Relaxed structures from a DFT study of these cases:
- Si on Zn's site with added H near the interface of amorphous Al2O3 on amorphous InGaZn4O7
- Si on Zn's site near the interface of amorphous Al2O3 on amorphous InGaZn4O7

They can include metastable forms and reference structures, such as a clean host or a free molecule. Learned potentials proposed many of the starting structures, and made any amorphous part.

A periodic cell (Al52Ga11In11O155SiZn43, charge +1, net moment 1 μB), relaxed in r2SCAN:
273
Lattice="11 0 0 0 11 0 0 0 25.5228" pbc="T T T"
O 2.17 0.313 -0.002
Al 3.611 1.348 0.037
Zn 3.547 4.377 0.04
Zn 0.544 1.317 0.215
O 5.497 3.874 0.166
O 8.552 7.755 0.188
Al 10.672 4.568 0.347
Zn 2.253 6.953 0.373
Zn 10.511 7.889 0.416
Zn 5.082 8.637 0.4
Ga 6.634 0.5 0.511
O 6.997 9.73 0.607
In 7.553 5.817 0.662
O 3.198 8.832 0.796
Zn 8.614 2.315 1.416
O 3 5.587 1.446
O 6.02 7.199 1.448
O 3.948 1.886 1.692
O 10.413 1.551 1.847
O 6.862 1.378 2.121
O 7.738 3.988 2.063
O 10.847 4.468 2.141
O 0.876 7.594 2.072
In 7.751 8.453 2.149
In 5.677 3.191 2.269
Zn 4.473 6.497 2.384
Zn 1.36 5.687 2.579
O 8.722 6.606 2.583
Zn 2.35 8.888 2.635
Zn 10.701 10.906 2.833
Ga 3.059 0.964 3.041
O 9.54 9.357 3.04
O 1.677 10.693 3.046
Zn 0.35 2.781 3.165
O 4.902 4.867 3.354
Zn 10.5 7.661 3.486
In 8.953 4.808 3.621
O 3.814 7.899 3.613
O 6.974 9.552 3.726
Zn 6.369 0.567 3.81
O 2.175 2.444 3.81
O 4.435 10.963 3.76
Zn 5.2 9.033 4.41
O 5.398 2.458 4.463
O 1.953 5.48 4.456
O 10.212 3.381 4.714
In 3.437 3.867 4.7
Ga 8.687 10.002 4.692
O 10.323 0.162 4.849
Zn 5.781 5.791 4.837
O 1.024 8.428 4.785
O 9.96 6.387 5.071
Zn 2.666 7.282 5.083
Zn 1.148 10.406 5.144
O 7.595 5.001 5.278
O 7.69 0.46 5.361
Zn 4.396 0.726 5.6
O 6.434 7.393 5.624
In 0.379 4.856 5.763
Zn 9.48 1.63 5.897
Ga 8.205 6.854 5.934
O 8.939 8.707 6.028
O 2.549 0.38 6.121
O 4.694 4.707 6.117
In 6.484 3.268 6.167
O 4.985 9.808 6.2
In 10.892 8.062 6.523
O 1.877 3.656 6.687
O 3.383 7.693 6.838
Zn 6.619 10.797 6.861
Zn 1.564 1.724 6.983
O 5.489 1.482 7.107
O 8.254 2.52 7.154
Zn 5.426 8.133 7.215
Zn 3.044 9.678 7.243
O 0.606 6.267 7.437
O 0.973 9.553 7.428
O 10.766 1.538 7.604
O 8.703 6.756 7.808
Zn 4.724 5.156 7.994
O 6.254 3.996 8.239
Zn 2.385 6.855 8.216
O 6.712 9.591 8.376
Ga 2.014 3.904 8.543
Zn 0.125 10.858 8.542
Zn 4.238 1.23 8.566
Zn 9.713 2.868 8.559
O 5.756 6.762 8.615
Zn 6.978 2.244 8.717
Zn 7.355 5.513 8.738
Zn 10.278 5.728 8.836
O 2.6 2.192 8.922
O 3.91 10.334 8.902
In 8.343 8.538 8.969
O 3.167 5.191 9.16
O 0.43 4.131 9.444
O 8.842 4.472 9.479
O 9.586 10.108 9.632
O 2.334 7.776 9.859
O 5.704 1.368 9.961
Zn 5.688 10.235 10.039
O 8.552 1.994 10.078
O 1.216 0.041 10.2
O 10.431 7.108 10.367
Zn 5.515 7.263 10.413
O 7.814 7.135 10.584
In 2.879 9.661 10.614
Ga 8.563 0.295 10.762
In 2.161 1.766 10.988
Ga 8.352 3.647 11.109
Ga 1.163 7.279 11.119
Zn 3.474 5.115 11.221
O 4.77 8.834 11.24
Zn 10.905 10.133 11.31
O 7.235 10.19 11.25
Ga 5.398 2.467 11.388
O 6.564 3.92 11.38
Zn 0.327 4.463 11.405
Si 9.168 6.935 11.474
O 3.709 3.209 11.557
O 3.483 0.329 11.786
O 9.494 5.327 11.891
O 4.941 6.157 11.943
O 1.123 8.859 12.031
O 0.591 2.677 12.06
O 1.68 5.766 12.07
O 9.689 0.286 12.235
O 9.313 8.184 12.537
O 8.495 2.729 12.842
Zn 6.436 5.318 12.825
Zn 4.672 7.848 12.986
Zn 7.605 9.419 12.956
O 5.659 1.585 13.103
Ga 10.158 1.916 13.068
Al 4.107 0.537 13.395
Zn 10.983 8.533 13.646
O 7.884 6.157 13.774
Zn 9.58 5.348 13.94
O 2.95 7.544 13.861
Zn 4.273 3.267 14.044
Ga 7.1 2.437 14.08
Al 1.98 6.067 14.078
O 6.282 8.292 14.095
O 3.142 1.684 14.206
Zn 1.517 2.731 14.16
O 2.696 4.43 14.23
O 6.13 4.036 14.334
O 0.205 6.688 14.27
O 4.195 9.99 14.312
O 0.174 1.268 14.383
O 10.557 3.803 14.369
O 7.212 10.559 14.557
O 1.181 9.631 14.765
Al 2.808 8.943 14.926
Al 7.482 7.308 15.05
Al 5.75 9.763 15.253
Al 0.342 0.003 15.52
O 7.802 1.867 15.696
O 8.977 7.858 15.839
Al 8.108 0.154 15.927
O 9.702 10.418 15.921
O 4.318 5.678 16.015
O 1.808 5.991 16.01
O 4.543 3.225 16.148
Al 10.737 3.782 16.106
Al 5.866 4.752 16.069
Al 0.188 6.707 16.098
Al 2.948 4.407 16.163
O 1.47 3.243 16.256
O 6.764 6.356 16.31
O 5.319 0.16 16.524
O 10.065 5.428 16.587
O 3.14 8.45 16.566
O 6.326 8.88 16.689
O 7.386 4.123 16.946
O 0.911 0.515 17.017
Al 9.704 8.975 16.964
Al 4.812 1.771 17.106
O 0.307 8.205 17.061
O 9.831 2.849 17.22
Al 3.488 6.46 17.432
Al 1.592 1.979 17.531
Al 7.952 2.499 17.499
Al 8.495 5.364 17.546
O 7.724 0.015 17.684
Al 6.387 7.456 17.835
Al 1.904 8.666 17.832
O 3.263 1.522 17.936
O 3.047 4.704 17.946
Al 6.068 10.244 17.969
O 6.15 2.324 18.183
O 4.987 6.555 18.465
O 7.757 6.597 18.597
O 2.39 7.196 18.615
O 9.456 9.426 18.666
O 2.197 10.044 18.844
O 1.064 2.92 18.922
O 8.765 1.89 19.079
Al 10.173 3.066 19.101
O 9.142 4.563 19.082
O 5.972 8.823 19.08
Al 8.931 0.133 19.242
O 5.078 0.133 19.312
Al 3.315 0.344 19.262
Al 2.491 4.167 19.511
Al 5.731 3.077 19.711
O 3.929 3.079 20.104
O 6.436 4.672 20.05
O 1.109 5.288 20.063
Al 5.173 5.909 20.101
O 0.711 8.408 20.138
Al 9.983 8.491 20.063
Al 8.172 5.611 20.165
O 10.658 0.252 20.259
Al 1.998 6.956 20.333
Al 1.164 10.14 20.43
O 9.344 6.97 20.477
O 7.742 10.794 20.549
O 3.545 5.558 20.639
Al 5.025 8.626 20.574
O 2.434 0.418 20.799
Al 6.092 0.328 20.86
O 10.5 3.03 20.941
O 3.293 8.323 20.974
O 5.904 2.053 21.141
O 5.844 7.144 21.195
Al 0.536 4.367 21.425
O 9.502 9.176 21.643
Al 10.725 1.429 21.669
O 5.283 9.971 21.661
Al 4.263 2.613 21.849
O 2.153 3.761 22.037
O 8.346 5.54 22.032
O 1.81 6.637 22.142
Al 9.015 7.289 22.199
Al 8.389 10.474 22.229
O 0.938 10.057 22.361
O 9.216 1.119 22.52
Al 3.263 5.323 22.511
Al 2.337 0.31 22.59
O 3.956 1.134 22.774
O 4.699 4.073 22.809
Al 2.956 8.062 22.753
O 1.05 1.606 22.934
O 6.824 0.31 22.998
O 10.762 4.809 22.971
O 7.619 7.929 23.018
Al 5.96 7.21 23.095
O 4.195 6.819 23.16
Al 8.934 4.572 23.348
O 10.42 7.489 23.292
O 7.534 3.368 23.402
Al 10.604 9.307 23.383
Al 5.058 10.554 23.392
O 3.244 9.837 23.495
Al 7.886 1.65 23.554
Al 0.805 6.349 23.666
Al 1.623 3.251 23.769
O 8.951 9.942 23.9
Al 6.021 4.207 24.003
O 2.262 5.08 24.09
O 5.745 8.862 24.112
O 6.518 5.87 24.217
O 1.928 7.855 24.238
Al 7.688 8.885 24.568
O 3.008 2.727 24.743
Al 2.114 9.561 25.024
O 5.039 0.406 25.09
O 0.381 3.145 25.111
O 9.059 4.724 25.133
O 0.288 9.538 25.093
O 8.01 1.47 25.283
O 0.336 6.133 25.434

A periodic cell (Al52Ga11In11O155SiZn43, charge +2), relaxed in r2SCAN:
273
Lattice="11 0 0 0 11 0 0 0 25.5228" pbc="T T T"
O 2.198 0.302 0.025
Al 3.63 1.34 0.035
Zn 0.55 1.296 0.121
Zn 3.599 4.342 0.058
O 5.532 3.856 0.16
Zn 2.405 6.844 0.177
O 8.582 7.765 0.184
Al 10.681 4.58 0.333
Zn 10.552 7.901 0.436
Zn 5.101 8.644 0.373
Ga 6.654 0.491 0.503
In 7.57 5.834 0.646
O 7.006 9.722 0.595
O 3.214 8.786 0.76
Zn 8.648 2.282 1.384
O 3.026 5.589 1.428
O 6.014 7.208 1.432
O 3.984 1.868 1.697
O 10.445 1.526 1.794
O 7.782 3.945 2.021
O 6.902 1.332 2.128
O 10.858 4.461 2.132
O 0.837 7.611 2.118
In 7.745 8.449 2.128
In 5.748 3.166 2.243
Zn 4.485 6.504 2.374
Zn 1.36 5.731 2.495
O 8.637 6.574 2.564
Zn 2.374 8.832 2.562
Zn 10.69 10.856 2.717
Ga 3.081 0.926 3.01
O 9.539 9.332 2.987
O 1.691 10.649 2.987
Zn 0.355 2.741 3.111
O 4.915 4.846 3.301
Zn 10.489 7.657 3.528
In 8.961 4.773 3.571
O 3.816 7.892 3.622
O 6.977 9.574 3.71
Zn 6.348 0.584 3.846
O 2.173 2.38 3.809
O 4.413 10.962 3.834
O 5.506 2.46 4.394
O 2.001 5.453 4.377
Zn 5.254 8.96 4.433
In 3.467 3.823 4.583
Ga 8.685 9.991 4.64
O 10.21 3.313 4.671
O 10.32 0.137 4.765
Zn 5.758 5.738 4.816
O 0.99 8.411 4.877
O 9.972 6.285 4.964
Zn 1.149 10.374 4.959
Zn 2.647 7.275 5.077
O 7.572 4.939 5.207
O 7.715 0.426 5.429
In 0.417 4.809 5.61
O 6.407 7.332 5.611
Zn 4.335 0.53 5.702
Zn 9.461 1.568 5.874
Ga 8.2 6.785 5.851
O 8.948 8.606 5.86
In 6.493 3.228 6.126
O 4.641 4.631 6.071
O 2.458 0.157 6.173
O 5.071 9.742 6.222
O 1.763 3.526 6.628
In 10.819 8.06 6.583
O 3.351 7.668 6.841
Zn 1.521 1.599 6.925
Zn 6.659 10.727 6.93
O 5.451 1.446 7.094
O 8.304 2.55 7.201
Zn 5.418 8.095 7.235
O 0.669 6.195 7.27
Zn 2.906 9.556 7.37
O 10.745 1.291 7.545
O 8.715 6.563 7.646
O 0.94 9.2 7.843
Zn 4.6 5.043 7.958
O 6.246 4.024 8.157
Zn 2.327 6.828 8.215
Zn 10.238 5.601 8.442
Zn 9.799 2.649 8.53
Ga 1.892 3.794 8.468
O 6.634 9.539 8.477
Zn 4.182 1.219 8.562
Zn 7.212 5.651 8.556
O 5.55 6.711 8.624
Zn 6.929 2.299 8.709
Zn 0.138 10.73 8.662
O 2.484 2.101 8.9
O 3.789 10.338 8.95
O 3.021 5.073 9.094
O 0.187 3.982 9.253
O 9.507 10.304 9.695
O 8.631 4.923 9.752
In 8.056 8.858 9.764
O 5.677 1.406 9.947
O 8.539 2.194 10.048
O 2.578 7.588 9.96
Zn 5.549 10.327 10.115
O 10.527 6.788 10.212
Zn 4.817 7.246 10.275
O 1.12 10.983 10.352
In 2.779 9.639 10.709
Si 9.131 6.141 10.785
O 7.885 7.136 10.823
Ga 8.594 0.52 10.856
In 2.119 1.69 11.021
Ga 1.175 7.208 11.093
O 7.26 10.304 11.242
Ga 8.242 3.607 11.255
Zn 0.4 4.372 11.289
O 4.739 8.887 11.259
Ga 5.34 2.456 11.422
O 6.464 3.935 11.399
Zn 3.422 5.031 11.362
O 3.642 3.149 11.489
Zn 10.743 10.072 11.547
O 3.522 0.33 11.8
O 9.566 5.031 11.926
O 4.852 6.172 11.945
O 1.185 8.779 11.97
O 0.69 2.723 12.139
O 1.643 5.698 12.05
O 9.769 0.626 12.204
O 9.489 8.853 12.573
Zn 6.408 5.406 12.821
O 8.395 2.724 12.918
Zn 4.747 7.888 13.012
O 5.648 1.593 13.116
Zn 7.803 9.548 13.081
Ga 10.169 2.134 13.227
Al 4.127 0.527 13.422
O 7.903 6.19 13.748
Zn 10.972 8.597 13.707
Zn 9.621 5.458 13.92
O 2.985 7.539 13.861
Zn 4.296 3.272 14.14
Al 1.991 6.084 14.102
O 6.336 8.357 14.108
Ga 7.045 2.453 14.159
Zn 1.59 2.71 14.181
O 2.708 4.438 14.227
O 0.211 6.71 14.248
O 3.195 1.674 14.263
O 6.114 4.088 14.346
O 4.221 9.983 14.33
O 0.217 1.3 14.426
O 10.462 3.793 14.372
O 7.199 10.668 14.585
O 1.237 9.655 14.785
Al 2.842 8.928 14.942
Al 7.518 7.331 15.034
Al 5.781 9.794 15.271
Al 0.364 0.013 15.54
O 7.8 1.915 15.751
O 9.031 7.839 15.848
O 9.707 10.436 15.926
Al 8.125 0.203 15.965
O 4.307 5.705 16.017
O 1.783 6.002 15.995
Al 10.727 3.785 16.107
Al 5.87 4.804 16.088
Al 0.164 6.739 16.089
O 4.555 3.256 16.186
Al 2.937 4.445 16.184
O 1.466 3.263 16.255
O 6.754 6.407 16.291
O 5.321 0.182 16.549
O 10.074 5.433 16.576
O 3.168 8.428 16.585
O 6.389 8.928 16.702
O 7.384 4.169 16.97
Al 9.716 8.994 16.971
O 0.904 0.525 17.051
Al 4.819 1.793 17.136
O 0.325 8.23 17.062
O 9.834 2.865 17.241
Al 3.51 6.504 17.441
Al 1.591 1.995 17.539
Al 7.948 2.542 17.539
Al 8.523 5.385 17.556
O 7.738 0.058 17.713
Al 6.408 7.487 17.83
Al 1.917 8.679 17.84
O 3.263 1.547 17.948
O 3.05 4.741 17.952
Al 6.086 10.277 17.986
O 6.157 2.355 18.208
O 5.009 6.576 18.464
O 7.774 6.621 18.59
O 2.397 7.211 18.625
O 9.462 9.449 18.669
O 1.074 2.944 18.929
O 2.219 10.056 18.851
O 8.771 1.924 19.114
Al 10.186 3.087 19.117
O 9.16 4.588 19.093
O 5.969 8.846 19.081
O 5.089 0.166 19.323
Al 8.941 0.162 19.251
Al 3.324 0.365 19.27
Al 2.498 4.184 19.506
Al 5.737 3.106 19.733
O 3.932 3.103 20.117
O 6.447 4.7 20.063
O 1.121 5.3 20.071
Al 5.182 5.934 20.102
O 0.717 8.424 20.141
Al 9.989 8.512 20.062
Al 8.179 5.633 20.164
O 10.669 0.268 20.265
Al 2 6.968 20.335
Al 1.174 10.156 20.428
O 9.349 6.991 20.476
O 3.558 5.579 20.65
Al 5.024 8.651 20.572
O 7.748 10.81 20.554
O 2.438 0.44 20.805
Al 6.102 0.353 20.872
O 10.52 3.046 20.959
O 3.293 8.342 20.973
O 5.907 2.079 21.16
O 5.841 7.17 21.202
Al 0.554 4.382 21.433
O 9.511 9.192 21.647
Al 10.738 1.441 21.676
O 5.278 9.995 21.658
Al 4.263 2.63 21.859
O 8.355 5.557 22.032
O 2.165 3.778 22.067
O 1.813 6.641 22.144
Al 9.019 7.307 22.194
Al 8.398 10.489 22.227
O 0.948 10.068 22.365
O 9.227 1.132 22.522
Al 3.276 5.346 22.517
Al 2.348 0.32 22.592
Al 2.953 8.088 22.738
O 3.957 1.153 22.792
O 4.704 4.09 22.823
O 6.828 0.326 22.989
O 1.057 1.61 22.962
O 10.777 4.835 22.976
O 7.627 7.937 23.02
Al 5.962 7.233 23.093
O 4.19 6.85 23.179
Al 8.949 4.585 23.337
O 10.414 7.509 23.298
O 7.55 3.385 23.396
Al 10.609 9.325 23.383
Al 5.067 10.565 23.388
Al 7.889 1.665 23.539
O 3.253 9.85 23.497
Al 0.782 6.368 23.65
Al 1.638 3.265 23.781
O 8.959 9.96 23.901
Al 6.041 4.22 23.994
O 2.295 5.112 24.118
O 5.757 8.88 24.097
O 6.511 5.888 24.224
O 1.901 7.888 24.207
Al 7.711 8.889 24.561
O 3.007 2.725 24.768
Al 2.12 9.562 25.022
O 5.056 0.403 25.092
O 0.384 3.154 25.104
O 9.074 4.747 25.12
O 0.293 9.571 25.104
O 8.015 1.469 25.265
O 0.367 6.144 25.442

A periodic cell (Al52Ga11In11O155SiZn43, charge +2), relaxed in r2SCAN:
273
Lattice="11 0 0 0 11 0 0 0 25.5228" pbc="T T T"
O 2.185 0.318 0.03
Al 3.623 1.357 0.04
Zn 3.568 4.372 0.057
Zn 0.556 1.332 0.193
O 5.518 3.893 0.177
O 8.563 7.763 0.206
Zn 2.334 6.901 0.267
Al 10.682 4.592 0.352
Zn 10.535 7.908 0.433
Zn 5.095 8.658 0.388
Ga 6.651 0.516 0.514
In 7.553 5.839 0.649
O 7.005 9.743 0.605
O 3.206 8.815 0.78
Zn 8.619 2.349 1.401
O 3.005 5.602 1.453
O 6.025 7.215 1.454
O 3.957 1.911 1.696
O 10.423 1.591 1.841
O 6.878 1.394 2.125
O 7.759 4.026 2.07
O 0.838 7.63 2.115
O 10.848 4.5 2.151
In 7.741 8.476 2.151
In 5.708 3.22 2.271
Zn 4.465 6.54 2.384
Zn 1.35 5.746 2.556
O 8.732 6.656 2.646
Zn 2.339 8.894 2.584
Zn 10.66 10.932 2.785
Ga 3.05 0.99 3.021
O 9.52 9.394 3.033
O 1.663 10.711 3.016
Zn 0.342 2.814 3.166
O 4.902 4.91 3.346
Zn 10.458 7.685 3.516
In 8.946 4.842 3.646
O 3.79 7.936 3.618
O 6.946 9.59 3.717
O 4.396 0.018 3.817
Zn 6.332 0.636 3.839
O 2.169 2.453 3.828
O 5.473 2.521 4.411
O 1.953 5.502 4.447
Zn 5.2 9.042 4.416
O 10.211 3.414 4.723
In 3.446 3.89 4.65
Ga 8.655 10.026 4.675
O 10.3 0.193 4.83
Zn 5.774 5.801 4.845
O 0.983 8.457 4.852
Zn 1.126 10.427 5.015
O 9.957 6.39 5.126
Zn 2.641 7.32 5.084
O 7.587 5.03 5.303
O 7.669 0.471 5.383
O 6.403 7.404 5.645
Zn 4.29 0.635 5.67
In 0.387 4.88 5.749
Zn 9.444 1.61 5.926
Ga 8.175 6.877 5.981
O 8.924 8.713 5.977
O 4.665 4.698 6.106
O 2.43 0.277 6.181
In 6.468 3.281 6.175
O 4.957 9.792 6.212
In 10.839 8.071 6.571
O 1.811 3.628 6.682
O 3.332 7.676 6.86
Zn 6.582 10.812 6.865
Zn 1.515 1.7 7.003
O 5.407 1.498 7.068
O 8.23 2.524 7.17
Zn 5.384 8.141 7.225
Zn 2.939 9.623 7.32
O 0.567 6.24 7.454
O 10.719 1.481 7.624
O 0.948 9.326 7.741
O 8.66 6.841 7.857
Zn 4.686 5.149 7.98
O 6.249 4.046 8.238
Zn 2.305 6.87 8.246
O 6.658 9.61 8.378
Ga 1.975 3.886 8.53
Zn 4.221 1.229 8.581
Zn 9.707 2.851 8.587
O 5.659 6.786 8.646
Zn 0.098 10.82 8.578
Zn 6.97 2.31 8.749
Zn 10.222 5.733 8.841
O 2.563 2.171 8.905
Zn 7.292 5.592 8.883
O 3.858 10.336 8.924
O 3.126 5.165 9.14
In 8.223 8.573 9.131
O 0.381 4.088 9.418
O 8.808 4.475 9.474
O 9.559 10.108 9.663
O 5.703 1.37 9.953
O 2.578 7.676 9.966
O 8.531 2.003 10.091
Zn 5.651 10.246 10.06
O 1.168 0.057 10.246
Zn 4.941 7.308 10.293
O 10.53 7.055 10.387
O 7.895 7.055 10.585
In 2.825 9.709 10.662
Ga 8.551 0.312 10.785
In 2.132 1.778 10.992
Ga 8.346 3.664 11.123
Ga 1.25 7.258 11.134
O 7.269 10.102 11.19
Zn 3.447 5.063 11.259
O 4.721 8.913 11.297
Ga 5.394 2.465 11.392
O 6.547 3.933 11.36
Zn 0.324 4.458 11.384
Zn 10.861 10.131 11.365
O 3.697 3.183 11.528
Si 9.243 6.903 11.476
O 3.47 0.372 11.801
O 9.527 5.291 11.898
O 4.882 6.173 11.919
O 1.145 8.861 11.996
O 0.58 2.689 12.06
O 1.687 5.73 12.079
O 9.654 0.312 12.266
O 9.365 8.18 12.511
O 8.481 2.744 12.832
Zn 6.418 5.364 12.78
Zn 7.61 9.408 12.948
Zn 4.693 7.85 13.005
O 5.675 1.581 13.088
Ga 10.155 1.959 13.11
Al 4.122 0.536 13.405
Zn 0.009 8.509 13.646
O 7.892 6.159 13.744
O 2.948 7.534 13.852
Zn 9.57 5.315 13.953
Ga 7.098 2.461 14.078
Zn 4.292 3.27 14.083
Al 1.986 6.053 14.091
O 6.301 8.287 14.092
Zn 1.549 2.697 14.186
O 2.697 4.413 14.233
O 0.229 1.227 14.339
O 3.187 1.679 14.253
O 6.128 4.063 14.313
O 0.203 6.657 14.254
O 4.208 9.979 14.309
O 10.512 3.738 14.375
O 7.221 10.557 14.54
O 1.192 9.608 14.757
Al 2.822 8.928 14.928
Al 7.504 7.298 15.041
Al 5.766 9.764 15.254
Al 0.354 10.986 15.508
O 7.809 1.874 15.677
O 9.012 7.84 15.822
Al 8.118 0.162 15.91
O 9.708 10.412 15.904
O 4.317 5.686 16.009
O 1.799 5.987 16.002
Al 10.731 3.76 16.111
Al 5.87 4.76 16.069
Al 0.174 6.704 16.089
O 4.563 3.239 16.16
Al 2.946 4.415 16.172
O 1.469 3.24 16.255
O 6.773 6.358 16.3
O 5.332 0.162 16.519
O 10.062 5.41 16.567
O 3.151 8.44 16.569
O 6.365 8.89 16.686
O 7.391 4.117 16.942
O 0.919 0.51 17.002
Al 9.711 8.975 16.957
Al 4.819 1.772 17.107
O 0.314 8.201 17.057
O 9.832 2.827 17.228
Al 3.503 6.473 17.434
Al 1.594 1.972 17.532
Al 7.95 2.485 17.506
Al 8.502 5.354 17.546
O 7.74 0.05 17.673
Al 6.404 7.462 17.832
Al 1.909 8.666 17.833
O 3.268 1.525 17.933
O 3.054 4.714 17.946
Al 6.088 10.255 17.966
O 6.153 2.325 18.188
O 5.002 6.561 18.461
O 7.771 6.598 18.587
O 2.399 7.199 18.616
O 9.458 9.436 18.657
O 2.204 10.05 18.84
O 1.07 2.921 18.92
O 8.763 1.903 19.102
Al 10.178 3.067 19.11
O 9.157 4.569 19.082
O 5.984 8.832 19.074
Al 8.943 0.146 19.245
O 5.088 0.138 19.306
Al 3.323 0.347 19.26
Al 2.495 4.169 19.505
Al 5.738 3.088 19.712
O 3.934 3.091 20.108
O 6.446 4.683 20.051
O 1.121 5.29 20.065
Al 5.183 5.921 20.102
O 0.716 8.415 20.134
Al 9.988 8.502 20.058
Al 8.183 5.617 20.162
O 10.667 0.26 20.258
Al 2.006 6.96 20.331
Al 1.173 10.146 20.427
O 9.346 6.982 20.474
O 7.748 10.8 20.548
O 3.556 5.572 20.644
Al 5.033 8.641 20.569
O 2.443 0.425 20.797
Al 6.1 0.34 20.852
O 10.515 3.038 20.95
O 3.299 8.338 20.97
O 5.91 2.063 21.142
O 5.849 7.159 21.196
Al 0.548 4.376 21.431
O 9.508 9.186 21.643
Al 10.736 1.435 21.674
O 5.289 9.987 21.659
Al 4.272 2.625 21.851
O 8.357 5.549 22.033
O 2.162 3.778 22.058
O 1.815 6.644 22.142
Al 9.019 7.302 22.195
Al 8.395 10.484 22.229
O 0.946 10.067 22.361
O 9.226 1.127 22.522
Al 3.273 5.34 22.515
Al 2.347 0.322 22.586
Al 2.959 8.082 22.742
O 3.962 1.15 22.783
O 4.707 4.085 22.818
O 1.059 1.614 22.949
O 6.832 0.322 23.004
O 10.775 4.823 22.98
O 7.627 7.935 23.025
Al 5.964 7.229 23.092
O 4.197 6.843 23.168
Al 8.945 4.585 23.349
O 10.418 7.502 23.296
O 7.546 3.382 23.41
Al 10.61 9.319 23.382
Al 5.069 10.573 23.39
O 3.252 9.855 23.499
Al 7.896 1.661 23.553
Al 0.797 6.366 23.657
Al 1.633 3.267 23.777
O 8.959 9.952 23.902
Al 6.033 4.22 24.002
O 2.283 5.109 24.111
O 5.756 8.879 24.109
O 6.517 5.887 24.222
O 1.918 7.882 24.218
Al 7.702 8.894 24.569
O 3.013 2.737 24.755
Al 2.118 9.573 25.021
O 5.052 0.418 25.1
O 0.392 3.167 25.121
O 9.069 4.745 25.139
O 0.293 9.56 25.1
O 8.026 1.485 25.284
O 0.356 6.155 25.443
